Relaxed crystal structures

Rb3Hg4F12 (Im-3m), relaxed in r2SCAN:
{"group": "Im-3m", "cell": {"a": 8.942}, "sites": [["Rb", "6b", 0, 0.5, 0.5], ["Hg", "8c", 0.25, 0.25, 0.25], ["F", "24h", 0, 0.2636, 0.2636]]}

RbHg2F6 (Fm-3m), relaxed in r2SCAN:
{"group": "Fm-3m", "cell": {"a": 8.799}, "sites": [["Rb", "4a", 0, 0, 0], ["Hg", "8c", 0.25, 0.25, 0.25], ["F", "24d", 0, 0.25, 0.25]]}

RbHg2F6 (P4/mmm), relaxed in r2SCAN:
{"group": "P4/mmm", "cell": {"a": 6.231, "c": 4.403}, "sites": [["Rb", "1b", 0, 0, 0.5], ["Hg", "2f", 0, 0.5, 0], ["F", "2e", 0, 0.5, 0.5], ["F", "4j", 0.2289, 0.2289, 0]]}

RbHg2F6 (P4/m), relaxed in r2SCAN:
{"group": "P4/m", "cell": {"a": 6.28, "c": 4.4}, "sites": [["Rb", "1a", 0, 0, 0], ["Hg", "2f", 0, 0.5, 0.5], ["F", "2e", 0, 0.5, 0], ["F", "4k", 0.2132, 0.2402, 0.5]]}

RbHg2F6 (P4/m), relaxed in r2SCANh:
{"group": "P4/m", "cell": {"a": 6.331, "c": 4.41}, "sites": [["Rb", "1a", 0, 0, 0], ["Hg", "2f", 0, 0.5, 0.5], ["F", "2e", 0, 0.5, 0], ["F", "4k", 0.2011, 0.2459, 0.5]]}

RbAuF3 (Pm-3m), relaxed in r2SCAN:
{"group": "Pm-3m", "cell": {"a": 4.434}, "sites": [["Rb", "1b", 0.5, 0.5, 0.5], ["Au", "1a", 0, 0, 0], ["F", "3d", 0.5, 0, 0]]}

Rb2Hg3F9 (P-3m1), relaxed in r2SCAN:
{"group": "P-3m1", "cell": {"a": 6.299, "c": 7.68}, "sites": [["Rb", "2d", "1/3", "2/3", 0.3245], ["Hg", "1b", 0, 0, 0.5], ["Hg", "2d", "1/3", "2/3", 0.8351], ["F", "3e", 0.5, 0, 0], ["F", "6i", 0.8245, 0.1755, 0.3511]]}

Rb2Hg3F9 (Cmmm), relaxed in r2SCAN:
{"group": "Cmmm", "cell": {"a": 6.331, "b": 18.756, "c": 4.446}, "sites": [["Rb", "4i", 0, 0.3349, 0], ["Hg", "2c", 0.5, 0, 0.5], ["Hg", "4j", 0, 0.1639, 0.5], ["F", "2b", 0.5, 0, 0], ["F", "4i", 0, 0.1758, 0], ["F", "8q", 0.2773, 0.0926, 0.5], ["F", "4f", 0.25, 0.25, 0.5]]}
